Relaxed structures: Cd4STe3

In Cd4STe3, one Cd atom in 16 (next to 4 Te) was replaced by Al, Ga or Sb. All runs used one cell of 32 atoms, in which the atoms and the lattice relaxed.

Cd4STe3 (Pmm2), relaxed in r2SCAN+D3(BJ):
{"group": "Pmm2", "cell": {"a": 4.492, "b": 9.014, "c": 6.306}, "sites": [["Cd", "1a", 0, 0, 0.9984], ["Cd", "1b", 0, 0.5, 0.0543], ["Cd", "2h", 0.5, 0.2696, 0.4974], ["S", "1d", 0.5, 0.5, 0.2608], ["Te", "1c", 0.5, 0, 0.2656], ["Te", "2g", 0, 0.2627, 0.7636]]}

Al substituting for Cd (next to 4 Te) in Cd4STe3 (Pmm2), 1 in 16, relaxed in r2SCAN:
{"group": "Fmm2", "cell": {"a": 18.051, "b": 18.116, "c": 12.698}, "sites": [["Al", "4a", 0, 0, 0.0016], ["Cd", "4a", 0, 0, 0.4979], ["Cd", "8b", 0.25, 0.25, 0.0306], ["Cd", "8c", 0, 0.2492, 0.9952], ["Cd", "8d", 0.2491, 0, 0.0318], ["Cd", "16e", 0.1327, 0.1254, 0.7493], ["Cd", "16e", 0.136, 0.1237, 0.2479], ["S", "16e", 0.2485, 0.1244, 0.6317], ["Te", "8c", 0, 0.1185, 0.1244], ["Te", "8c", 0, 0.1262, 0.6296], ["Te", "8d", 0.1236, 0, 0.8891], ["Te", "8d", 0.1334, 0, 0.3821], ["Te", "16e", 0.1321, 0.2492, 0.3803]]}

Al substituting for Cd (next to 4 Te) in Cd4STe3 (Pmm2), 1 in 16, relaxed in PBEsol:
{"group": "Fmm2", "cell": {"a": 17.862, "b": 17.927, "c": 12.582}, "sites": [["Al", "4a", 0, 0, 0.0013], ["Cd", "4a", 0, 0, 0.4982], ["Cd", "8b", 0.25, 0.25, 0.0306], ["Cd", "8c", 0, 0.2492, 0.9951], ["Cd", "8d", 0.2492, 0, 0.0316], ["Cd", "16e", 0.1328, 0.1255, 0.7494], ["Cd", "16e", 0.1359, 0.1237, 0.2479], ["S", "16e", 0.2485, 0.1245, 0.6316], ["Te", "8c", 0, 0.1193, 0.1253], ["Te", "8c", 0, 0.1263, 0.6297], ["Te", "8d", 0.1247, 0, 0.8882], ["Te", "8d", 0.1333, 0, 0.3822], ["Te", "16e", 0.1323, 0.2491, 0.3804]]}

Al substituting for Cd (next to 4 Te) in Cd4STe3 (Pmm2), 1 in 16, relaxed in r2SCAN+D3(BJ):
{"group": "Fmm2", "cell": {"a": 17.948, "b": 18.017, "c": 12.609}, "sites": [["Al", "4a", 0, 0, 0.0016], ["Cd", "4a", 0, 0, 0.4976], ["Cd", "8b", 0.25, 0.25, 0.0311], ["Cd", "8c", 0, 0.2492, 0.9951], ["Cd", "8d", 0.2491, 0, 0.032], ["Cd", "16e", 0.1328, 0.1252, 0.7494], ["Cd", "16e", 0.1358, 0.1239, 0.2478], ["S", "16e", 0.2485, 0.1244, 0.6315], ["Te", "8c", 0, 0.1187, 0.1246], ["Te", "8c", 0, 0.1262, 0.6298], ["Te", "8d", 0.1238, 0, 0.8891], ["Te", "8d", 0.1336, 0, 0.382], ["Te", "16e", 0.1323, 0.2492, 0.3803]]}

Ga substituting for Cd (next to 4 Te) in Cd4STe3 (Pmm2), 1 in 16, relaxed in r2SCAN:
{"group": "Fmm2", "cell": {"a": 18.066, "b": 18.095, "c": 12.716}, "sites": [["Cd", "4a", 0, 0, 0.5014], ["Cd", "8b", 0.25, 0.25, 0.4729], ["Cd", "8c", 0, 0.2494, 0.9718], ["Cd", "8d", 0.2497, 0, 0.001], ["Cd", "16e", 0.1247, 0.1352, 0.7515], ["Cd", "16e", 0.1247, 0.1344, 0.251], ["Ga", "4a", 0, 0, 0.9988], ["S", "16e", 0.1249, 0.2497, 0.3693], ["Te", "8c", 0, 0.128, 0.115], ["Te", "8c", 0, 0.1322, 0.6183], ["Te", "8d", 0.122, 0, 0.8705], ["Te", "8d", 0.1251, 0, 0.3678], ["Te", "16e", 0.2499, 0.1311, 0.6189]]}

Ga substituting for Cd (next to 4 Te) in Cd4STe3 (Pmm2), 1 in 16, relaxed in PBEsol:
{"group": "Fmm2", "cell": {"a": 17.817, "b": 17.955, "c": 12.595}, "sites": [["Cd", "4a", 0, 0, 0.5022], ["Cd", "8b", 0.25, 0.25, 0.4732], ["Cd", "8c", 0, 0.2493, 0.971], ["Cd", "8d", 0.2494, 0, 0.0018], ["Cd", "16e", 0.1242, 0.1355, 0.7524], ["Cd", "16e", 0.1251, 0.1338, 0.2511], ["Ga", "4a", 0, 0, 0], ["S", "16e", 0.1249, 0.2492, 0.3687], ["Te", "8c", 0, 0.127, 0.1131], ["Te", "8c", 0, 0.1327, 0.6175], ["Te", "8d", 0.1204, 0, 0.8717], ["Te", "8d", 0.1254, 0, 0.3679], ["Te", "16e", 0.2495, 0.131, 0.6185]]}

Ga substituting for Cd (next to 4 Te) in Cd4STe3 (Pmm2), 1 in 16, relaxed in r2SCAN+D3(BJ):
{"group": "Fmm2", "cell": {"a": 17.967, "b": 17.989, "c": 12.633}, "sites": [["Cd", "4a", 0, 0, 0.5017], ["Cd", "8b", 0.25, 0.25, 0.4724], ["Cd", "8c", 0, 0.2491, 0.9715], ["Cd", "8d", 0.2495, 0, 0.0016], ["Cd", "16e", 0.1246, 0.1343, 0.2512], ["Cd", "16e", 0.1247, 0.1352, 0.7514], ["Ga", "4a", 0, 0, 0.9983], ["S", "16e", 0.1249, 0.2498, 0.3695], ["Te", "8c", 0, 0.1276, 0.115], ["Te", "8c", 0, 0.1324, 0.6182], ["Te", "8d", 0.122, 0, 0.8702], ["Te", "8d", 0.1253, 0, 0.368], ["Te", "16e", 0.25, 0.1313, 0.1189]]}

Sb substituting for Cd (next to 4 Te) in Cd4STe3 (Pmm2), 1 in 16, spin-polarized, relaxed in r2SCAN:
{"group": "Fmm2", "cell": {"a": 17.988, "b": 18.349, "c": 12.782}, "sites": [["Cd", "4a", 0, 0, 0.4965], ["Cd", "8b", 0.25, 0.25, 0.4769], ["Cd", "8c", 0, 0.2452, 0.4653], ["Cd", "8d", 0.2467, 0, 0.9946], ["Cd", "16e", 0.1241, 0.1347, 0.7485], ["Cd", "16e", 0.1292, 0.1368, 0.2546], ["S", "16e", 0.1268, 0.2477, 0.8688], ["Sb", "4a", 0, 0, 0.0381], ["Te", "8c", 0, 0.1295, 0.613], ["Te", "8c", 0, 0.1493, 0.1302], ["Te", "8d", 0.1195, 0, 0.8637], ["Te", "8d", 0.1261, 0, 0.3632], ["Te", "16e", 0.2496, 0.1293, 0.6154]]}

Sb substituting for Cd (next to 4 Te) in Cd4STe3 (Pmm2), 1 in 16, spin-polarized, relaxed in PBEsol:
{"group": "Fmm2", "cell": {"a": 17.853, "b": 18.407, "c": 12.408}, "sites": [["Cd", "4a", 0, 0, 0.4948], ["Cd", "8b", 0.25, 0.25, 0.4785], ["Cd", "8c", 0, 0.2384, 0.463], ["Cd", "8d", 0.2481, 0, 0.4955], ["Cd", "16e", 0.1232, 0.1351, 0.7546], ["Cd", "16e", 0.1275, 0.1369, 0.2495], ["S", "16e", 0.1271, 0.2499, 0.3684], ["Sb", "4a", 0, 0, 0.0417], ["Te", "8c", 0, 0.1265, 0.6161], ["Te", "8c", 0, 0.1524, 0.1205], ["Te", "8d", 0.1187, 0, 0.873], ["Te", "8d", 0.1242, 0, 0.3565], ["Te", "16e", 0.2472, 0.1287, 0.6162]]}

Sb substituting for Cd (next to 4 Te) in Cd4STe3 (Pmm2), 1 in 16, spin-polarized, relaxed in r2SCAN+D3(BJ):
{"group": "Fmm2", "cell": {"a": 17.872, "b": 18.334, "c": 12.615}, "sites": [["Cd", "4a", 0, 0, 0.4954], ["Cd", "8b", 0.25, 0.25, 0.478], ["Cd", "8c", 0, 0.2431, 0.463], ["Cd", "8d", 0.2474, 0, 0.9939], ["Cd", "16e", 0.1234, 0.134, 0.7505], ["Cd", "16e", 0.129, 0.1371, 0.2531], ["S", "16e", 0.1272, 0.2479, 0.8685], ["Sb", "4a", 0, 0, 0.0452], ["Te", "8c", 0, 0.1286, 0.6127], ["Te", "8c", 0, 0.1521, 0.1281], ["Te", "8d", 0.1171, 0, 0.8675], ["Te", "8d", 0.1258, 0, 0.3603], ["Te", "16e", 0.2485, 0.1288, 0.6154]]}
